Relaxed surfaces of HfTiSr3BaO8 (Amm2)

Miller indices refer to the conventional cell with roughly a = 5.7 Å, b = 5.7 Å, c = 12.8 Å. A slab's termination, or an adsorbate's site, needn't be the most stable one. Unless it was free, the lattice is the bulk crystal's, which may come from another functional.

A (001) slab (2 Ba, 2 Hf, 16 O, 6 Sr and 2 Ti atoms), relaxed in r2SCAN with the first 8 atoms held:
28
Lattice="5.6711 0 0 0 5.6789 0 0 0 26.4285" pbc="T T F"
Sr 0 2.839 11.84
Sr 2.836 0 11.863
O 2.836 2.839 11.934
O 0 0 12.104
O 0 2.839 14.325
O 2.836 0 14.395
Ba 2.836 2.839 14.471
Sr 0 0 14.557
O 0 0 7.916
Ba 2.836 0 7.952
O 2.836 2.839 8.019
Sr 0 2.839 8.229
Hf 0 0 9.989
O 1.438 1.463 9.986
O 4.233 1.463 9.986
Ti 2.836 2.839 9.96
O 1.438 4.216 9.986
O 4.233 4.216 9.986
Hf 0 2.839 16.449
Ti 2.836 0 16.475
O 1.44 1.373 16.461
O 4.231 1.373 16.461
O 1.44 4.306 16.461
O 4.231 4.306 16.461
Sr 0 0 18.235
Sr 2.836 2.839 18.231
O 2.836 0 18.381
O 0 2.839 18.502

A (110) slab (6 Ba, 6 Hf, 48 O, 18 Sr and 6 Ti atoms), relaxed in r2SCAN:
84
Lattice="8.0257 0 0 0 12.8499 0 0 0 25.9275" pbc="T T F"
O 0.027 12.583 7.806
O 3.903 0.062 7.879
Ba 5.973 1.999 7.92
O 7.971 6.364 7.929
O 4.084 6.444 7.954
Hf 2.006 6.42 8.073
Sr 2.015 10.93 8.12
Sr 2.07 1.94 8.177
Ti 6.042 6.453 8.172
O 6.104 8.394 8.223
O 1.932 8.493 8.224
Sr 6.083 10.833 8.168
O 2.053 4.339 8.272
O 5.995 4.477 8.293
O 0.026 2.068 9.696
O 4.061 10.89 9.724
O 5.958 0.022 9.843
O 3.998 2.038 9.837
Ti 4.02 12.833 9.772
Hf 8.012 12.831 9.828
Sr 4.033 4.575 9.903
Sr 8.012 4.567 9.898
Sr 0.028 8.261 9.943
O 2.041 12.79 9.926
O 1.966 6.408 10.043
O 6.074 6.448 10.019
Ba 4.005 8.344 9.996
O 7.952 10.723 9.999
O 4.043 12.777 11.816
O 7.944 0.062 11.931
Ba 2 1.945 11.928
Sr 5.968 1.859 11.954
O 6.07 4.308 12.029
O 0.046 6.445 12.034
O 3.956 6.36 11.997
O 2.021 8.444 12.026
Sr 1.946 10.974 11.999
Sr 6.05 10.991 11.976
O 1.949 4.493 12.127
Ti 1.999 6.445 12.051
Hf 6.015 6.393 12.078
O 5.953 8.508 12.136
O 4.049 2.083 13.791
O 0.027 10.918 13.801
Hf 3.986 12.818 13.849
O 1.93 0.02 13.894
Ti 8.003 0.02 13.877
O 7.981 2.02 13.901
Sr 0.029 4.549 13.929
O 3.931 10.733 13.898
O 6.046 12.785 13.93
Sr 3.952 4.566 13.952
O 2.058 6.487 13.996
Sr 4.033 8.284 13.974
Ba 8.002 8.37 14
O 5.959 6.352 14.112
O 3.928 0.023 15.909
Ba 5.996 1.919 15.931
O 2.05 4.298 15.928
O 0.01 12.833 15.884
Sr 1.948 1.836 15.984
O 7.961 6.365 16.002
Sr 1.989 10.992 16.03
Sr 5.969 11 16.025
Hf 1.989 6.406 16.1
O 4.044 6.447 16.084
O 6.003 8.462 16.091
O 5.941 4.465 16.203
Ti 5.981 6.408 16.156
O 1.95 8.493 16.231
O 4.007 10.902 17.635
O 3.897 1.969 17.705
O 0.044 2.068 17.703
O 7.948 10.764 17.656
Ti 3.96 0.028 17.756
Sr 3.919 4.408 17.76
Sr 7.987 4.505 17.807
Sr 7.932 8.365 17.75
Hf 7.995 12.845 17.855
O 5.918 0.019 17.973
O 6.098 6.487 18.048
Ba 4.029 8.424 18.008
O 2.03 12.789 17.999
O 1.949 6.158 18.122

A (100) slab (2 Ba, 2 Hf, 16 O, 6 Sr and 2 Ti atoms), relaxed in r2SCAN with the first 12 atoms held:
28
Lattice="5.6789 0 0 2.8395 6.425 0 0 0 27.1422" pbc="T T F"
Hf 5.679 0.02 12.131
Sr 2.839 1.856 12.131
O 5.679 2.12 12.131
O 2.839 4.341 12.131
Sr 5.679 4.574 12.131
O 1.465 0.03 13.571
O 4.214 0.03 13.571
Ti 2.839 0.006 14.967
Sr 5.679 1.88 14.967
O 2.839 1.95 14.967
O 5.679 4.412 14.967
Ba 2.839 4.488 14.967
O 4.484 0.159 8.241
Ba 2.895 4.483 9.13
Ti 3.073 0.043 9.335
O 2.587 1.912 9.33
O 5.627 4.526 9.312
Sr 5.76 1.953 9.414
O 1.235 0 10.52
O 4.043 0.065 10.88
O 1.293 0.038 16.21
O 4.073 0.007 16.459
Sr 2.939 1.943 17.689
O 5.474 2.049 17.718
Sr 5.783 4.531 17.712
Hf 0.237 0.035 17.842
O 2.635 4.452 17.841
O 1.889 0.053 18.854

A (120) slab (5 Ba, 5 Hf, 40 O, 15 Sr and 5 Ti atoms), relaxed in r2SCAN with the first 26 atoms held:
70
Lattice="9.028 0 0 0.117 9.0272 0 0 0 28.5758" pbc="T T F"
O 2.286 0.46 12.374
Ba 4.092 2.243 12.374
Sr 6.808 4.924 12.374
O 8.61 6.703 12.374
Ti 1.019 8.121 12.374
O 2.345 6.812 12.978
O 6.829 2.27 13.059
Sr 0.438 2.199 13.643
O 2.206 3.944 13.643
Hf 3.703 5.422 13.643
O 5.198 6.898 13.643
Sr 6.944 8.621 13.643
O 0.592 8.588 14.228
O 5.076 4.046 14.308
O 4.931 1.285 14.913
Ti 6.367 2.703 14.913
O 7.751 4.069 14.913
Ba 0.529 5.852 14.913
Sr 3.246 8.533 14.913
O 7.694 1.394 15.517
O 3.267 5.879 15.598
Hf 0.024 0.004 16.182
O 1.518 1.479 16.182
Sr 3.265 3.203 16.182
Sr 5.904 5.808 16.182
O 7.672 7.553 16.182
O 0.719 8.551 7.998
Hf 1.943 7.222 8.644
Sr 4.955 1.341 8.893
Sr 7.826 4.081 8.891
O 0.502 5.741 8.869
O 3.411 8.713 8.975
O 7.625 1.554 9.09
O 3.424 5.794 9.117
Ba 7.813 7.723 9.588
Sr 1.366 1.205 9.671
O 3.362 3.023 9.69
O 6.13 5.639 9.727
Ti 4.522 4.583 9.918
O 5.882 3.173 10.424
O 1.516 7.609 10.555
O 5.776 0.326 11.086
Hf 7.297 1.8 11.052
O 8.722 3.356 11.148
Sr 1.427 5.066 11.117
Sr 4.096 7.665 11.122
O 8.669 0.422 11.698
O 4.137 5.01 11.663
O 5.949 3.138 16.778
O 1.506 7.653 16.851
Sr 8.477 3.208 17.296
Ba 5.833 0.513 17.4
O 1.297 4.858 17.549
Ti 2.807 6.279 17.58
O 4.214 7.709 17.566
O 4.103 4.966 17.975
O 8.69 0.474 18.139
O 6.869 5.2 18.517
O 3.92 2.226 18.645
Sr 8.761 6.746 18.593
Sr 2.26 0.328 18.666
Hf 5.493 3.62 18.889
O 2.352 6.736 19.34
O 7.013 2.277 19.361
Ti 8.122 0.882 19.849
Sr 5.212 6.679 19.773
Ba 2.368 3.962 20.014
O 7.344 8.318 20.071
O 0.719 1.383 20.407
O 4.775 4.442 20.524

A (100) slab (4 Ba, 4 Hf, 32 O, 12 Sr and 4 Ti atoms), relaxed in r2SCAN:
56
Lattice="7.0244 0 0 2.4333 10.3886 0 0 0 27.1422" pbc="T T F"
O 7.502 2.713 7.334
O 4.118 2.229 7.617
Ba 2.938 4.526 7.988
Ti 5.865 2.602 8.128
Sr 1.907 0.952 8.151
O 5.589 4.113 9.079
O 3.413 9.415 9.197
O 3.871 6.446 9.375
O 6.265 1.493 9.494
O 2.917 4.1 10.546
Hf 4.801 5.255 10.641
Hf 2.429 10.312 10.629
Sr 5.256 8.453 10.696
O 1.858 1.09 10.772
O 7.6 9.417 10.796
Sr 1.862 7.072 10.87
Sr 4.147 1.838 11.001
Sr 7.609 3.287 10.976
O 6.636 6.109 10.987
O 5.323 3.799 12.147
O 3.106 9.04 12.118
O 6.453 1.288 12.241
O 4.091 6.471 12.167
Sr 1.666 0.715 13.572
O 4.01 1.766 13.592
Ti 5.905 2.549 13.581
O 7.665 3.355 13.566
Ba 3.006 4.376 13.588
Sr 6.394 5.909 13.57
O 1.714 6.96 13.55
Ti 3.61 7.743 13.561
O 5.37 8.549 13.576
Ba 7.735 9.57 13.554
O 4.157 6.482 14.901
O 6.387 1.277 14.975
O 5.402 3.846 15.025
O 3.027 8.994 14.996
Sr 1.852 7.032 16.141
O 1.907 0.915 16.155
Sr 5.314 8.481 16.166
Sr 4.158 1.878 16.273
O 2.871 4.222 16.346
Sr 7.552 3.258 16.446
O 6.587 6.284 16.37
Hf 0.072 0.061 16.501
Hf 4.724 5.117 16.513
O 7.646 9.294 16.596
O 3.969 6.688 17.648
O 6.167 1.252 17.767
O 5.709 4.22 17.945
O 3.294 9.307 18.063
Sr 6.636 6.146 18.991
Ti 3.569 7.796 19.014
Ba 7.667 9.72 19.154
O 1.822 7.423 19.525
O 5.206 7.907 19.809
